Relaxed structures from a DFT study of SiICH2CHCH2 adsorbed on Co/Si-terminated CoSi(100)

They can include metastable forms and reference structures, such as a clean host or a free molecule. Learned potentials proposed many of the starting structures, and made any amorphous part.

A slab (C3Co48H5ISi49), relaxed in rev-vdW-DF2 with the first 48 atoms held:
106
Lattice="12.4992 0 0 -3.1248 9.3744 0 0 0 25" pbc="T T F"
Co 0 2.219 6
Co 6.25 2.219 6
Co 3.125 5.344 6
Co 9.374 5.344 6
Co 0 8.469 6
Co 6.25 8.469 6
Si 0.983 0 6.055
Si 7.232 0 6.055
Si 4.107 3.125 6.055
Si 10.357 3.125 6.055
Si 0.983 6.25 6.055
Si 7.232 6.25 6.055
Si 4.687 0.58 6.874
Si 10.937 0.58 6.874
Co 2.468 1.562 6.929
Co 8.718 1.562 6.929
Si 1.562 3.704 6.874
Si 7.812 3.704 6.874
Co -0.657 4.687 6.929
Co 5.593 4.687 6.929
Si -1.562 6.829 6.874
Si 4.687 6.829 6.874
Co 2.468 7.812 6.929
Co 8.718 7.812 6.929
Co 4.687 2.468 8.21
Co 10.937 2.468 8.21
Co 1.562 5.593 8.21
Co 7.812 5.593 8.21
Co -1.562 8.718 8.21
Co 4.687 8.718 8.21
Si 0.58 1.562 8.264
Si 6.829 1.562 8.264
Si 3.704 4.687 8.264
Si 9.954 4.687 8.264
Si 0.58 7.812 8.264
Si 6.829 7.812 8.264
Co 5.344 0 9.139
Co 11.594 0 9.139
Si 3.125 0.983 9.084
Si 9.374 0.983 9.084
Co 2.219 3.125 9.139
Co 8.469 3.125 9.139
Si 0 4.107 9.084
Si 6.25 4.107 9.084
Co -0.906 6.25 9.139
Co 5.344 6.25 9.139
Si 3.125 7.232 9.084
Si 9.374 7.232 9.084
Co 0.008 2.216 10.42
Co 6.259 2.224 10.434
Co 9.391 5.332 10.424
Co 3.136 5.353 10.427
Co 0.009 8.466 10.427
Co 6.266 8.46 10.42
Si 7.239 -0.001 10.482
Si 4.107 3.133 10.49
Si 10.366 3.118 10.499
Si 0.982 6.252 10.489
Si 7.235 6.251 10.49
Si -2.147 9.371 10.491
Si 4.694 0.578 11.311
Si 10.946 0.558 11.305
Co 8.748 1.522 11.302
Co 2.475 1.555 11.31
Si 1.574 3.693 11.311
Si 7.839 3.684 11.291
Co -0.626 4.651 11.328
Co 5.59 4.686 11.347
Si -1.559 6.801 11.306
Si 4.718 6.824 11.32
Co 2.466 7.826 11.322
Co 8.73 7.777 11.311
Co 10.998 2.476 12.621
Co 1.593 5.618 12.615
Co 7.861 5.593 12.594
Co -1.539 8.711 12.604
Co 4.729 8.713 12.599
Co 4.767 2.481 12.651
Si 6.885 1.497 12.827
Si 3.697 4.728 12.778
Si 0.594 7.774 12.829
Si 0.612 1.549 12.873
Si 9.986 4.657 12.853
Si 6.847 7.753 12.898
Si 3.129 0.877 13.404
Co 8.479 3.044 13.392
Si 6.387 4.008 13.425
Co -0.914 6.176 13.423
Si 3.173 7.223 13.428
Co 8.455 9.308 13.402
Si 9.477 0.917 13.471
Co 2.299 3.045 13.479
Si 0.127 4.053 13.503
Si 9.453 7.178 13.475
Co 2.167 9.323 13.521
Co 5.332 6.11 13.584
Si 4.08 2.899 14.838
C 4.702 5.617 15.599
C 5.755 6.55 15.555
H 3.686 6.009 15.731
H 5.542 7.608 15.719
H 6.767 6.23 15.819
I 5.161 0.677 16.03
C 4.848 4.193 16.061
H 5.906 3.929 16.234
H 4.313 4.049 17.018

A slab (C3Co48H5ISi49), relaxed in rev-vdW-DF2 with the first 48 atoms held:
106
Lattice="12.4992 0 0 -3.1248 9.3744 0 0 0 25" pbc="T T F"
Co 0 2.219 6
Co 6.25 2.219 6
Co 3.125 5.344 6
Co 9.374 5.344 6
Co 0 8.469 6
Co 6.25 8.469 6
Si 0.983 0 6.055
Si 7.232 0 6.055
Si 4.107 3.125 6.055
Si 10.357 3.125 6.055
Si 0.983 6.25 6.055
Si 7.232 6.25 6.055
Si 4.687 0.58 6.874
Si 10.937 0.58 6.874
Co 2.468 1.562 6.929
Co 8.718 1.562 6.929
Si 1.562 3.704 6.874
Si 7.812 3.704 6.874
Co -0.657 4.687 6.929
Co 5.593 4.687 6.929
Si -1.562 6.829 6.874
Si 4.687 6.829 6.874
Co 2.468 7.812 6.929
Co 8.718 7.812 6.929
Co 4.687 2.468 8.21
Co 10.937 2.468 8.21
Co 1.562 5.593 8.21
Co 7.812 5.593 8.21
Co -1.562 8.718 8.21
Co 4.687 8.718 8.21
Si 0.58 1.562 8.264
Si 6.829 1.562 8.264
Si 3.704 4.687 8.264
Si 9.954 4.687 8.264
Si 0.58 7.812 8.264
Si 6.829 7.812 8.264
Co 5.344 0 9.139
Co 11.594 0 9.139
Si 3.125 0.983 9.084
Si 9.374 0.983 9.084
Co 2.219 3.125 9.139
Co 8.469 3.125 9.139
Si 0 4.107 9.084
Si 6.25 4.107 9.084
Co -0.906 6.25 9.139
Co 5.344 6.25 9.139
Si 3.125 7.232 9.084
Si 9.374 7.232 9.084
Co 0.014 2.212 10.429
Co 6.268 2.211 10.426
Co 3.136 5.335 10.423
Co 9.377 5.348 10.435
Co 0.012 8.472 10.425
Co 6.265 8.471 10.421
Si 4.115 3.129 10.486
Si 10.357 3.134 10.475
Si 0.983 6.248 10.485
Si 7.231 6.253 10.502
Si -2.136 9.367 10.487
Si 4.113 9.369 10.492
Si 4.713 0.561 11.291
Si 10.958 0.584 11.286
Co 2.497 1.56 11.324
Co 8.742 1.556 11.322
Si 1.585 3.69 11.327
Si 7.825 3.688 11.334
Co -0.652 4.667 11.292
Co 5.608 4.651 11.309
Si -1.575 6.819 11.312
Si 4.693 6.798 11.305
Co 2.486 7.773 11.312
Co 8.712 7.82 11.348
Co 4.741 2.477 12.602
Co 11.011 2.49 12.641
Co 1.593 5.595 12.596
Co 7.843 5.606 12.624
Co -1.532 8.719 12.611
Co 4.719 8.702 12.604
Si 0.665 1.511 12.756
Si 6.844 1.535 12.838
Si 9.954 4.683 12.827
Si 0.604 7.769 12.839
Si 3.712 4.636 12.888
Si 6.878 7.764 12.897
Si 9.408 0.84 13.391
Si 3.249 0.893 13.427
Si 0.046 4.109 13.425
Co -0.95 6.208 13.423
Co 5.329 6.175 13.412
Co 2.218 9.299 13.396
Co 11.581 0.027 13.488
Co 8.493 2.984 13.505
Si 6.336 4.062 13.471
Si 3.215 7.156 13.475
Si 9.435 7.231 13.538
Co 2.207 2.994 13.577
Si 11.447 1.823 14.827
C 2.584 3.471 15.545
C 1.688 2.388 15.615
H 3.649 3.296 15.716
H 2.106 1.389 15.777
H 2.232 4.476 15.793
I 9.235 2.777 16.029
C 0.262 2.519 16.065
H 0 3.571 16.275
H 0.108 1.951 17

A slab (C3Co48H5ISi49), relaxed in rev-vdW-DF2 with the first 48 atoms held:
106
Lattice="12.4992 0 0 -3.1248 9.3744 0 0 0 25" pbc="T T F"
Co 0 2.219 6
Co 6.25 2.219 6
Co 3.125 5.344 6
Co 9.374 5.344 6
Co 0 8.469 6
Co 6.25 8.469 6
Si 0.983 0 6.055
Si 7.232 0 6.055
Si 4.107 3.125 6.055
Si 10.357 3.125 6.055
Si 0.983 6.25 6.055
Si 7.232 6.25 6.055
Si 4.687 0.58 6.874
Si 10.937 0.58 6.874
Co 2.468 1.562 6.929
Co 8.718 1.562 6.929
Si 1.562 3.704 6.874
Si 7.812 3.704 6.874
Co -0.657 4.687 6.929
Co 5.593 4.687 6.929
Si -1.562 6.829 6.874
Si 4.687 6.829 6.874
Co 2.468 7.812 6.929
Co 8.718 7.812 6.929
Co 4.687 2.468 8.21
Co 10.937 2.468 8.21
Co 1.562 5.593 8.21
Co 7.812 5.593 8.21
Co -1.562 8.718 8.21
Co 4.687 8.718 8.21
Si 0.58 1.562 8.264
Si 6.829 1.562 8.264
Si 3.704 4.687 8.264
Si 9.954 4.687 8.264
Si 0.58 7.812 8.264
Si 6.829 7.812 8.264
Co 5.344 0 9.139
Co 11.594 0 9.139
Si 3.125 0.983 9.084
Si 9.374 0.983 9.084
Co 2.219 3.125 9.139
Co 8.469 3.125 9.139
Si 0 4.107 9.084
Si 6.25 4.107 9.084
Co -0.906 6.25 9.139
Co 5.344 6.25 9.139
Si 3.125 7.232 9.084
Si 9.374 7.232 9.084
Co 0.007 2.225 10.421
Co 6.265 2.21 10.427
Co 3.139 5.336 10.421
Co 9.382 5.345 10.426
Co 0.01 8.464 10.434
Co 6.255 8.464 10.421
Si 4.111 3.124 10.489
Si 10.357 3.131 10.486
Si 7.227 6.249 10.493
Si 0.987 6.253 10.486
Si -2.137 9.369 10.487
Si 4.113 9.368 10.501
Si 4.71 0.557 11.293
Si 10.941 0.568 11.31
Co 2.481 1.54 11.328
Co 8.746 1.527 11.329
Si 1.593 3.704 11.302
Si 7.816 3.679 11.304
Co -0.664 4.71 11.33
Co 5.604 4.654 11.316
Si -1.55 6.827 11.32
Si 4.693 6.811 11.305
Co 2.494 7.774 11.312
Co 8.73 7.806 11.317
Co 4.732 2.474 12.598
Co 10.961 2.5 12.612
Co 1.599 5.608 12.604
Co 7.839 5.59 12.607
Co 4.75 8.732 12.625
Si 0.562 1.584 12.707
Co -1.483 8.718 12.668
Si 9.967 4.649 12.82
Si 6.859 1.537 12.852
Si 3.714 4.639 12.898
Si 0.621 7.742 12.864
Si 6.865 7.803 12.87
Si 3.255 0.899 13.442
Co 8.46 3.056 13.421
Si 0.074 4.072 13.417
Co 5.335 6.188 13.398
Si 9.381 7.13 13.42
Co 2.22 9.302 13.4
Si 9.503 0.938 13.511
Co 2.17 3.023 13.466
Si 6.332 4.051 13.473
Si 3.231 7.178 13.473
Co 8.544 9.299 13.484
Co -0.963 6.165 13.625
Si -2.206 9.143 14.855
C -0.457 5.607 15.57
C -1.523 6.533 15.656
H 0.562 5.946 15.779
I 1.891 2.153 15.943
H -0.655 4.569 15.863
H 9.986 6.111 15.87
C -1.343 7.957 16.102
H -0.276 8.233 16.137
H -1.772 8.11 17.108

A slab (C3Co48H5ISi49), relaxed in rev-vdW-DF2 with the first 48 atoms held:
106
Lattice="12.4992 0 0 -3.1248 9.3744 0 0 0 25" pbc="T T F"
Co 0 2.219 6
Co 6.25 2.219 6
Co 3.125 5.344 6
Co 9.374 5.344 6
Co 0 8.469 6
Co 6.25 8.469 6
Si 0.983 0 6.055
Si 7.232 0 6.055
Si 4.107 3.125 6.055
Si 10.357 3.125 6.055
Si 0.983 6.25 6.055
Si 7.232 6.25 6.055
Si 4.687 0.58 6.874
Si 10.937 0.58 6.874
Co 2.468 1.562 6.929
Co 8.718 1.562 6.929
Si 1.562 3.704 6.874
Si 7.812 3.704 6.874
Co -0.657 4.687 6.929
Co 5.593 4.687 6.929
Si -1.562 6.829 6.874
Si 4.687 6.829 6.874
Co 2.468 7.812 6.929
Co 8.718 7.812 6.929
Co 4.687 2.468 8.21
Co 10.937 2.468 8.21
Co 1.562 5.593 8.21
Co 7.812 5.593 8.21
Co -1.562 8.718 8.21
Co 4.687 8.718 8.21
Si 0.58 1.562 8.264
Si 6.829 1.562 8.264
Si 3.704 4.687 8.264
Si 9.954 4.687 8.264
Si 0.58 7.812 8.264
Si 6.829 7.812 8.264
Co 5.344 0 9.139
Co 11.594 0 9.139
Si 3.125 0.983 9.084
Si 9.374 0.983 9.084
Co 2.219 3.125 9.139
Co 8.469 3.125 9.139
Si 0 4.107 9.084
Si 6.25 4.107 9.084
Co -0.906 6.25 9.139
Co 5.344 6.25 9.139
Si 3.125 7.232 9.084
Si 9.374 7.232 9.084
Co 0.014 2.21 10.423
Co 6.257 2.228 10.422
Co 3.133 5.349 10.425
Co 9.39 5.335 10.418
Co 0.007 8.463 10.421
Co 6.258 8.467 10.432
Si 4.106 3.135 10.489
Si 10.359 3.122 10.489
Si 0.977 6.249 10.493
Si 7.238 6.253 10.486
Si -2.136 9.367 10.502
Si 4.111 9.371 10.49
Si 4.69 0.57 11.306
Si 10.961 0.558 11.292
Co 2.496 1.526 11.325
Co 8.73 1.538 11.334
Si 1.566 3.677 11.301
Si 7.843 3.7 11.306
Co -0.649 4.651 11.315
Co 5.583 4.715 11.335
Si -1.557 6.808 11.306
Si 4.698 6.831 11.324
Co 2.483 7.802 11.325
Co 8.747 7.773 11.305
Co 4.715 2.505 12.611
Co 10.982 2.472 12.599
Co 1.584 5.582 12.6
Co 7.859 5.601 12.597
Co -1.498 8.728 12.624
Si 6.811 1.587 12.715
Co 4.764 8.722 12.67
Si 3.724 4.661 12.841
Si 6.883 7.752 12.848
Si 0.613 1.538 12.858
Si 9.964 4.635 12.894
Si 0.615 7.799 12.872
Co 2.215 3.057 13.412
Si 6.314 4.087 13.423
Co -0.914 6.184 13.398
Si 3.122 7.116 13.435
Co 8.475 9.303 13.393
Si 3.255 0.941 13.506
Si 9.509 0.895 13.455
Co 8.418 3.02 13.475
Si 0.084 4.045 13.469
Si 9.474 7.178 13.474
Co 2.286 9.305 13.471
Co 5.318 6.212 13.605
Si 4.027 9.074 14.852
C 5.502 5.48 15.566
C 5.687 6.882 15.575
H 6.723 7.244 15.575
H 6.371 4.848 15.789
I 8.168 2.127 15.935
H 4.551 5.063 15.914
C 4.702 7.842 16.177
H 3.818 7.312 16.572
H 5.164 8.4 17.007

A slab (C3Co48H5ISi49), relaxed in rev-vdW-DF2 with the first 48 atoms held:
106
Lattice="12.4992 0 0 -3.1248 9.3744 0 0 0 25" pbc="T T F"
Co 0 2.219 6
Co 6.25 2.219 6
Co 3.125 5.344 6
Co 9.374 5.344 6
Co 0 8.469 6
Co 6.25 8.469 6
Si 0.983 0 6.055
Si 7.232 0 6.055
Si 4.107 3.125 6.055
Si 10.357 3.125 6.055
Si 0.983 6.25 6.055
Si 7.232 6.25 6.055
Si 4.687 0.58 6.874
Si 10.937 0.58 6.874
Co 2.468 1.562 6.929
Co 8.718 1.562 6.929
Si 1.562 3.704 6.874
Si 7.812 3.704 6.874
Co -0.657 4.687 6.929
Co 5.593 4.687 6.929
Si -1.562 6.829 6.874
Si 4.687 6.829 6.874
Co 2.468 7.812 6.929
Co 8.718 7.812 6.929
Co 4.687 2.468 8.21
Co 10.937 2.468 8.21
Co 1.562 5.593 8.21
Co 7.812 5.593 8.21
Co -1.562 8.718 8.21
Co 4.687 8.718 8.21
Si 0.58 1.562 8.264
Si 6.829 1.562 8.264
Si 3.704 4.687 8.264
Si 9.954 4.687 8.264
Si 0.58 7.812 8.264
Si 6.829 7.812 8.264
Co 5.344 0 9.139
Co 11.594 0 9.139
Si 3.125 0.983 9.084
Si 9.374 0.983 9.084
Co 2.219 3.125 9.139
Co 8.469 3.125 9.139
Si 0 4.107 9.084
Si 6.25 4.107 9.084
Co -0.906 6.25 9.139
Co 5.344 6.25 9.139
Si 3.125 7.232 9.084
Si 9.374 7.232 9.084
Co 0.013 2.227 10.421
Co 6.264 2.217 10.422
Co 3.131 5.334 10.428
Co 9.393 5.338 10.431
Co 0.006 8.471 10.436
Co 6.259 8.462 10.423
Si 0.984 0.005 10.5
Si 4.117 3.111 10.478
Si 10.363 3.123 10.496
Si 0.981 6.261 10.485
Si 7.239 6.251 10.483
Si 4.106 9.372 10.487
Si 4.674 0.564 11.318
Si 10.941 0.557 11.302
Co 8.737 1.526 11.312
Co 2.462 1.568 11.349
Si 1.575 3.711 11.29
Si 7.835 3.684 11.297
Co -0.635 4.694 11.347
Co 5.645 4.669 11.306
Si -1.541 6.814 11.329
Si 4.704 6.817 11.317
Co 2.467 7.792 11.297
Co 8.725 7.783 11.294
Co 4.722 2.471 12.601
Co 10.978 2.461 12.614
Co 7.868 5.613 12.613
Co -1.528 8.711 12.621
Co 4.719 8.73 12.603
Si 3.779 4.627 12.693
Co 1.637 5.626 12.67
Si 6.854 1.53 12.841
Si 9.97 4.654 12.825
Si 0.634 1.514 12.901
Si 0.582 7.789 12.876
Si 6.829 7.769 12.884
Co 8.469 3.056 13.401
Si 0.046 3.981 13.417
Si 3.183 7.237 13.435
Si 9.435 7.192 13.423
Co 2.18 9.333 13.432
Co 8.459 9.303 13.405
Si 9.465 0.914 13.472
Si 3.193 0.98 13.541
Co 2.215 3.14 13.483
Si 6.372 4.026 13.459
Co 5.328 6.109 13.472
Co -0.911 6.103 13.63
Si 2.101 4.889 14.845
C -1.418 6.515 15.576
C -0.524 5.421 15.673
H 10.029 6.338 15.827
H -1.059 7.516 15.835
H -0.968 4.44 15.876
I 4.493 5.77 15.934
C 0.892 5.591 16.148
H 1.141 6.657 16.279
H 1.049 5.08 17.113
